Relaxed structures: Fd-3m MgCu2(110) on Im-3m Ta(110)

2 cells of MgCu2(110) on 9 of Ta(110), with [1-12] along [1-15]; the film is strained by +0.7% and +0.7% in the plane and −0.3% along its normal. The learned potential PET-MAD placed the film on the substrate, for up to three pairs of terminations. DFT then relaxed up to 6 Å on each side of the interface, with the rest of the substrate held and the rest of the film rigid, and the same atoms of each slab alone.

The interface (40 Cu, 20 Mg and 45 Ta atoms), relaxed in r2SCAN+rVV10:
105
Lattice="-2.8527 -8.0687 0 8.5581 0 0 0 0 35.84" pbc="T T F"
Ta -0.95 -5.382 7.08
Ta 1.902 -5.382 7.08
Ta 4.755 -5.382 7.08
Ta 0.951 -2.692 7.08
Ta 3.804 -2.692 7.08
Ta 6.657 -2.692 7.08
Ta 0.001 -0.003 7.08
Ta 2.853 -0.003 7.08
Ta 5.706 -0.003 7.08
Ta -1.902 -6.725 9.286
Ta 0.951 -6.725 9.286
Ta 3.804 -6.725 9.286
Ta 0 -4.035 9.286
Ta 2.853 -4.035 9.286
Ta 5.706 -4.035 9.286
Ta 1.902 -1.346 9.286
Ta 4.755 -1.346 9.286
Ta 7.608 -1.346 9.286
Ta -0.951 -5.379 11.65
Ta 1.902 -5.379 11.65
Ta 4.755 -5.379 11.65
Ta 0.951 -2.69 11.65
Ta 3.804 -2.69 11.65
Ta 6.656 -2.69 11.65
Ta 0 0 11.65
Ta 2.853 0 11.65
Ta 5.705 0 11.65
Ta 0.007 -4.051 13.947
Ta 5.715 -4.063 13.895
Ta 2.875 -4.014 13.896
Ta 7.61 -1.365 13.931
Ta 4.776 -1.331 13.944
Ta 3.781 -6.751 13.962
Ta -1.897 -6.737 13.976
Ta 0.944 -6.724 13.99
Ta 1.922 -1.32 13.957
Ta 4.813 -5.408 16.192
Ta 1.999 -5.199 16.153
Ta 6.62 -2.85 16.193
Ta 3.863 -2.689 16.191
Ta 0.918 -2.626 16.224
Ta 8.525 -0.071 16.241
Ta 5.676 -0.059 16.311
Ta -0.866 -5.407 16.395
Ta 2.867 -0.004 16.427
Cu 1.51 -6.462 18.146
Cu 5.881 -6.488 18.196
Cu 2.558 -2.222 18.242
Cu 7.513 -1.7 18.15
Cu 5.098 -2.066 18.599
Cu 6.44 -4.142 18.726
Mg 3.639 -4.601 18.992
Mg 0.603 -3.855 18.995
Mg 3.679 -7.611 19.235
Cu -0.601 -6.235 19.244
Mg 0.923 -0.631 19.328
Cu 3.644 -0.28 19.293
Cu 7.118 -2.241 20.395
Cu 1.517 -6.251 20.49
Cu 5.827 -6.11 20.488
Cu 3.032 -2.247 20.515
Mg -0.633 -4.694 21.609
Cu 2.21 -4.22 21.639
Mg 5.075 -3.712 21.562
Cu 0.79 -2.213 21.603
Mg 5.105 -0.692 21.624
Cu 7.939 -0.171 21.616
Mg -0.582 -7.719 21.687
Cu 3.67 -6.194 21.651
Cu 7.215 -2.199 22.829
Cu 1.533 -6.224 22.886
Cu 5.805 -6.228 22.875
Cu 2.94 -2.201 22.88
Mg 3.664 -7.737 24.073
Cu -0.615 -6.224 24.073
Mg 3.664 -4.711 24.073
Cu 6.517 -4.207 24.073
Mg 0.811 -3.703 24.073
Cu 5.09 -2.19 24.073
Mg 0.811 -0.677 24.073
Cu 3.664 -0.173 24.073
Cu 1.525 -6.224 25.297
Cu 5.803 -6.222 25.298
Cu 2.951 -2.188 25.298
Cu 7.231 -2.189 25.297
Mg -0.593 -7.722 26.418
Mg -0.639 -4.729 26.416
Mg 5.113 -3.688 26.418
Mg 5.067 -0.694 26.416
Cu 3.663 -6.224 26.479
Cu 2.237 -4.204 26.478
Cu 0.81 -2.189 26.479
Cu 7.943 -0.17 26.478
Cu 5.721 -6.281 27.811
Cu 1.603 -6.164 27.807
Cu 2.868 -2.247 27.811
Cu 7.309 -2.13 27.807
Cu -0.616 -6.222 28.712
Cu 6.514 -4.204 28.711
Cu 5.089 -2.188 28.712
Cu 3.661 -0.17 28.711
Mg 3.579 -7.792 28.798
Mg 3.739 -4.656 28.797
Mg 0.726 -3.758 28.798
Mg 0.886 -0.622 28.797

The strained slab of Fd-3m MgCu2(110) alone (40 Cu and 20 Mg atoms), relaxed in r2SCAN+rVV10:
60
Lattice="-2.8527 -8.0687 0 8.5581 0 0 0 0 24" pbc="T T F"
Cu 5.741 -6.302 6.673
Cu 1.631 -6.183 6.672
Cu 2.888 -2.268 6.673
Cu 7.337 -2.149 6.672
Mg 3.643 -7.786 7.701
Mg 3.729 -4.7 7.701
Mg 0.791 -3.752 7.702
Mg 0.876 -0.665 7.702
Cu -0.592 -6.243 7.771
Cu 6.54 -4.226 7.772
Cu 5.113 -2.209 7.771
Cu 3.687 -0.192 7.772
Cu 1.553 -6.239 8.987
Cu 5.822 -6.247 8.988
Cu 2.97 -2.213 8.988
Cu 7.259 -2.204 8.987
Mg -0.599 -7.762 10.204
Cu 3.687 -6.243 10.226
Mg -0.584 -4.725 10.204
Cu 2.261 -4.226 10.226
Mg 5.106 -3.728 10.204
Cu 0.835 -2.209 10.226
Mg 5.122 -0.691 10.204
Cu 7.966 -0.192 10.226
Cu 1.544 -6.247 11.388
Cu 5.832 -6.241 11.389
Cu 2.979 -2.207 11.389
Cu 7.249 -2.213 11.388
Mg 3.688 -7.757 12.607
Cu -0.591 -6.244 12.607
Mg 3.688 -4.731 12.607
Cu 6.541 -4.227 12.607
Mg 0.835 -3.723 12.607
Cu 5.114 -2.21 12.607
Mg 0.835 -0.697 12.607
Cu 3.688 -0.193 12.607
Cu 1.549 -6.244 13.831
Cu 5.827 -6.242 13.832
Cu 2.975 -2.208 13.832
Cu 7.255 -2.209 13.831
Mg -0.615 -4.749 14.95
Mg 5.091 -0.714 14.95
Mg -0.569 -7.742 14.951
Cu 3.687 -6.244 15.013
Cu 2.261 -4.224 15.012
Mg 5.137 -3.708 14.951
Cu 0.834 -2.209 15.013
Cu 7.967 -0.19 15.012
Cu 5.745 -6.301 16.345
Cu 1.627 -6.184 16.341
Cu 2.892 -2.267 16.345
Cu 7.333 -2.15 16.341
Cu -0.592 -6.242 17.246
Cu 6.538 -4.224 17.245
Cu 5.113 -2.208 17.246
Cu 3.685 -0.19 17.245
Mg 3.603 -7.812 17.332
Mg 3.763 -4.676 17.331
Mg 0.75 -3.778 17.332
Mg 0.91 -0.642 17.331

The interface (40 Cu, 20 Mg and 45 Ta atoms), relaxed in r2SCAN+rVV10:
105
Lattice="-2.8527 -8.0687 0 8.5581 0 0 0 0 35.84" pbc="T T F"
Ta -0.95 -5.382 6.68
Ta 1.902 -5.382 6.68
Ta 4.755 -5.382 6.68
Ta 0.951 -2.692 6.68
Ta 3.804 -2.692 6.68
Ta 6.657 -2.692 6.68
Ta 0.001 -0.003 6.68
Ta 2.853 -0.003 6.68
Ta 5.706 -0.003 6.68
Ta -1.902 -6.725 8.885
Ta 0.951 -6.725 8.885
Ta 3.804 -6.725 8.885
Ta 0 -4.035 8.885
Ta 2.853 -4.035 8.885
Ta 5.706 -4.035 8.885
Ta 1.902 -1.346 8.885
Ta 4.755 -1.346 8.885
Ta 7.608 -1.346 8.885
Ta -0.951 -5.379 11.249
Ta 1.902 -5.379 11.249
Ta 4.755 -5.379 11.249
Ta 0.951 -2.69 11.249
Ta 3.804 -2.69 11.249
Ta 6.656 -2.69 11.249
Ta 0 0 11.249
Ta 2.853 0 11.249
Ta 5.705 0 11.249
Ta -1.931 -6.755 13.528
Ta 0.941 -6.721 13.544
Ta 2.862 -4.025 13.526
Ta 1.901 -1.357 13.512
Ta 4.777 -1.316 13.517
Ta 7.609 -1.349 13.505
Ta 3.787 -6.722 13.621
Ta 5.699 -4.069 13.593
Ta 0.018 -4.03 13.576
Ta 3.93 -2.687 15.719
Ta -1.048 -5.457 15.802
Ta 6.899 -2.77 15.779
Ta 2.732 -0.07 15.764
Ta 8.416 -0.076 15.823
Ta 2.72 -8.021 15.942
Ta 1.943 -5.247 15.87
Ta 1.134 -2.587 16.005
Ta 4.702 -5.499 16.136
Cu 0.418 -6.455 17.586
Cu 5.506 -2.013 17.672
Cu 0.785 -4.088 18.207
Cu -0.484 -1.942 18.151
Cu 4.029 -7.957 18.274
Mg -1.866 -7.416 18.436
Cu 2.563 -6.06 18.39
Mg 3.522 -3.635 18.433
Mg 6.601 -4.364 18.482
Mg 3.726 -0.602 18.623
Cu 1.56 -2.033 19.515
Cu 4.625 -5.955 19.562
Cu 0.351 -5.948 19.806
Cu 6.116 -1.82 19.836
Mg -0.439 -3.446 20.847
Cu 3.789 -2.003 20.85
Mg 8.156 -0.405 20.844
Cu -0.493 -8.028 20.864
Mg 2.453 -7.488 20.858
Cu -1.852 -5.954 20.884
Mg 2.377 -4.497 20.907
Cu 5.251 -3.94 20.855
Cu 1.676 -1.971 22.046
Cu 0.26 -6.009 22.137
Cu 4.551 -5.974 22.053
Cu 5.936 -1.948 22.145
Cu 3.836 -7.994 23.307
Mg -1.87 -7.49 23.307
Cu 2.409 -5.977 23.307
Mg 6.688 -4.464 23.307
Cu 0.983 -3.96 23.307
Mg 3.836 -3.456 23.307
Cu -0.443 -1.943 23.307
Mg 3.836 -0.43 23.307
Cu 0.255 -5.985 24.494
Cu 4.542 -5.982 24.538
Cu 5.96 -1.951 24.494
Cu 1.689 -1.947 24.538
Cu -0.451 -8.003 25.72
Mg 2.43 -7.477 25.683
Cu -1.883 -5.978 25.721
Mg 2.413 -4.463 25.701
Cu 5.255 -3.969 25.72
Mg -0.423 -3.442 25.683
Cu 3.823 -1.944 25.721
Mg 8.118 -0.429 25.701
Cu 0.261 -5.98 26.887
Cu 5.967 -1.946 26.887
Cu 4.596 -5.939 27.041
Cu 1.744 -1.905 27.041
Cu 3.838 -7.99 28.054
Mg -1.916 -7.519 28.133
Cu 2.411 -5.972 28.055
Mg 6.752 -4.418 28.146
Cu 0.985 -3.956 28.054
Mg 3.79 -3.485 28.133
Cu -0.441 -1.938 28.055
Mg 3.899 -0.383 28.146
Cu 0.194 -6.03 29.193
Cu 5.899 -1.995 29.193

The strained slab of Fd-3m MgCu2(110) alone (40 Cu and 20 Mg atoms), relaxed in r2SCAN+rVV10:
60
Lattice="-2.8527 -8.0687 0 8.5581 0 0 0 0 25.6" pbc="T T F"
Cu 0.203 -6.037 6.909
Cu 5.908 -2.003 6.909
Mg -1.924 -7.542 7.988
Mg 6.742 -4.439 7.975
Mg 3.781 -3.507 7.988
Mg 3.889 -0.405 7.975
Cu 3.832 -8.005 8.074
Cu 2.41 -5.995 8.074
Cu 0.979 -3.971 8.074
Cu -0.443 -1.96 8.074
Cu 4.595 -5.958 9.09
Cu 1.742 -1.924 9.09
Cu 0.232 -6.018 9.199
Cu 5.937 -1.983 9.2
Cu -0.458 -8.022 10.417
Mg 2.398 -7.513 10.441
Cu -1.887 -6 10.417
Mg 2.401 -4.485 10.423
Cu 5.248 -3.987 10.417
Mg -0.455 -3.478 10.441
Cu 3.818 -1.966 10.417
Mg 8.106 -0.45 10.423
Cu 0.259 -6 11.591
Cu 4.529 -6.006 11.577
Cu 1.676 -1.972 11.577
Cu 5.964 -1.965 11.591
Cu 3.827 -8.016 12.807
Mg -1.879 -7.512 12.807
Cu 2.4 -5.999 12.807
Mg 6.679 -4.486 12.807
Cu 0.974 -3.982 12.807
Mg 3.827 -3.477 12.807
Cu -0.452 -1.964 12.807
Mg 3.827 -0.452 12.807
Cu 0.246 -6.007 13.995
Cu 4.533 -6.003 14.039
Cu 1.68 -1.969 14.039
Cu 5.952 -1.972 13.995
Cu -0.46 -8.025 15.221
Mg 2.421 -7.498 15.183
Cu -1.892 -6 15.222
Mg 2.404 -4.485 15.201
Cu 5.246 -3.99 15.221
Mg -0.432 -3.464 15.183
Cu 3.813 -1.966 15.222
Mg 8.109 -0.45 15.201
Cu 0.252 -6.002 16.387
Cu 5.958 -1.967 16.387
Cu 4.587 -5.961 16.542
Cu 1.735 -1.927 16.542
Cu 3.829 -8.012 17.555
Mg -1.925 -7.541 17.634
Cu 2.402 -5.994 17.555
Mg 6.743 -4.439 17.646
Cu 0.976 -3.978 17.555
Mg 3.781 -3.506 17.634
Cu -0.451 -1.96 17.555
Mg 3.89 -0.405 17.646
Cu 0.185 -6.051 18.693
Cu 5.89 -2.017 18.693

The interface (40 Cu, 20 Mg and 45 Ta atoms), relaxed in r2SCAN+rVV10:
105
Lattice="-2.8527 -8.0687 0 8.5581 0 0 0 0 35.84" pbc="T T F"
Ta -0.95 -5.382 6.835
Ta 1.902 -5.382 6.835
Ta 4.755 -5.382 6.835
Ta 0.951 -2.692 6.835
Ta 3.804 -2.692 6.835
Ta 6.657 -2.692 6.835
Ta 0.001 -0.003 6.835
Ta 2.853 -0.003 6.835
Ta 5.706 -0.003 6.835
Ta -1.902 -6.725 9.04
Ta 0.951 -6.725 9.04
Ta 3.804 -6.725 9.04
Ta 0 -4.035 9.04
Ta 2.853 -4.035 9.04
Ta 5.706 -4.035 9.04
Ta 1.902 -1.346 9.04
Ta 4.755 -1.346 9.04
Ta 7.608 -1.346 9.04
Ta -0.951 -5.379 11.404
Ta 1.902 -5.379 11.404
Ta 4.755 -5.379 11.404
Ta 0.951 -2.69 11.404
Ta 3.804 -2.69 11.404
Ta 6.656 -2.69 11.404
Ta 0 0 11.404
Ta 2.853 0 11.404
Ta 5.705 0 11.404
Ta -1.899 -6.718 13.746
Ta 0.941 -6.723 13.713
Ta 3.809 -6.703 13.678
Ta 2.867 -4.023 13.743
Ta 5.72 -4.002 13.677
Ta 1.892 -1.383 13.683
Ta 4.744 -1.339 13.678
Ta 7.619 -1.332 13.65
Ta 0.006 -4.057 13.752
Ta 2.762 -8.016 15.906
Ta 4.794 -5.256 15.946
Ta 6.769 -2.611 15.869
Ta 2.726 -0.107 15.927
Ta 8.439 -0.012 15.999
Ta 1.939 -5.415 16.064
Ta 1 -2.786 16.084
Ta 3.934 -2.579 16.115
Ta -0.94 -5.486 16.161
Cu 3.415 -4.192 18.143
Cu 4.993 -6.367 18.229
Cu 2.295 -1.977 18.208
Cu 1.018 -0.024 18.27
Mg 0.915 -7.532 18.441
Mg 6.23 -3.81 18.39
Mg 6.623 -0.775 18.441
Mg 0.66 -4.493 18.516
Cu 4.382 -2.143 19.345
Cu 2.923 -6.167 19.4
Cu -1.366 -6.078 19.38
Cu 0.132 -2.063 19.385
Mg 5.114 -7.666 20.717
Cu 0.784 -6.118 20.718
Mg 4.985 -4.691 20.73
Cu -0.685 -4.101 20.718
Mg 2.252 -3.576 20.691
Cu 6.485 -2.135 20.698
Mg 2.236 -0.596 20.701
Cu 5.082 -0.109 20.697
Cu 4.343 -2.129 21.848
Cu 2.929 -6.152 21.864
Cu -1.364 -6.149 21.857
Cu 0.091 -2.096 21.854
Mg 0.789 -7.66 23.103
Cu 5.068 -6.147 23.103
Mg 0.789 -4.635 23.103
Cu 3.642 -4.13 23.103
Mg 6.494 -3.626 23.103
Cu 2.215 -2.113 23.103
Mg 6.494 -0.6 23.103
Cu 0.789 -0.096 23.103
Cu -1.347 -6.145 24.308
Cu 2.924 -6.147 24.306
Cu 0.072 -2.113 24.306
Cu 4.358 -2.111 24.308
Mg 5.072 -7.658 25.508
Cu 0.789 -6.146 25.517
Mg 5.063 -4.639 25.506
Cu -0.638 -4.128 25.514
Mg 2.219 -3.624 25.508
Cu 6.495 -2.112 25.517
Mg 2.21 -0.604 25.506
Cu 5.067 -0.094 25.514
Cu -1.351 -6.142 26.722
Cu 2.929 -6.146 26.721
Cu 0.076 -2.112 26.721
Cu 4.354 -2.107 26.722
Cu 5.067 -6.147 27.937
Cu 3.641 -4.128 27.935
Cu 2.215 -2.113 27.937
Cu 0.788 -0.094 27.935
Mg 0.744 -7.688 27.993
Mg 0.827 -4.605 27.991
Mg 6.449 -3.654 27.993
Mg 6.532 -0.57 27.991
Cu 2.829 -6.211 29.038
Cu -1.257 -6.077 29.04
Cu -0.024 -2.176 29.038
Cu 4.448 -2.043 29.04

The strained slab of Fd-3m MgCu2(110) alone (40 Cu and 20 Mg atoms), relaxed in r2SCAN+rVV10:
60
Lattice="-2.8527 -8.0687 0 8.5581 0 0 0 0 24" pbc="T T F"
Mg 0.705 -7.707 6.662
Mg 0.866 -4.567 6.662
Mg 6.41 -3.673 6.662
Mg 6.572 -0.533 6.662
Cu 5.065 -6.136 6.757
Cu 3.638 -4.119 6.757
Cu 2.212 -2.102 6.757
Cu 0.786 -0.085 6.757
Cu 2.837 -6.2 7.656
Cu -1.265 -6.074 7.658
Cu -0.016 -2.166 7.656
Cu 4.441 -2.04 7.658
Cu 0.787 -6.137 9.009
Cu -0.639 -4.12 9.01
Cu 6.492 -2.103 9.009
Cu 5.066 -0.085 9.009
Mg 5.074 -7.644 9.066
Mg 5.058 -4.629 9.066
Mg 2.221 -3.61 9.065
Mg 2.205 -0.595 9.066
Cu -1.363 -6.144 10.158
Cu 2.937 -6.129 10.157
Cu 0.084 -2.095 10.157
Cu 4.343 -2.109 10.158
Mg 0.787 -7.65 11.398
Cu 5.066 -6.137 11.398
Mg 0.787 -4.624 11.398
Cu 3.64 -4.12 11.398
Mg 6.493 -3.615 11.398
Cu 2.214 -2.103 11.398
Mg 6.493 -0.59 11.398
Cu 0.787 -0.085 11.398
Cu -1.349 -6.134 12.603
Cu 2.923 -6.137 12.601
Cu 0.07 -2.102 12.601
Cu 4.356 -2.1 12.603
Mg 5.07 -7.647 13.803
Cu 0.788 -6.136 13.812
Mg 5.061 -4.628 13.802
Cu -0.64 -4.118 13.81
Mg 2.218 -3.613 13.803
Cu 6.493 -2.102 13.812
Mg 2.208 -0.594 13.802
Cu 5.066 -0.083 13.81
Cu -1.353 -6.131 15.017
Cu 2.927 -6.136 15.016
Cu 0.074 -2.101 15.016
Cu 4.353 -2.097 15.017
Cu 5.066 -6.137 16.233
Cu 3.639 -4.117 16.23
Cu 2.213 -2.102 16.233
Cu 0.787 -0.083 16.23
Mg 0.742 -7.678 16.288
Mg 0.825 -4.594 16.286
Mg 6.448 -3.643 16.288
Mg 6.53 -0.56 16.286
Cu 2.827 -6.2 17.333
Cu -1.259 -6.066 17.336
Cu -0.026 -2.166 17.333
Cu 4.447 -2.032 17.336
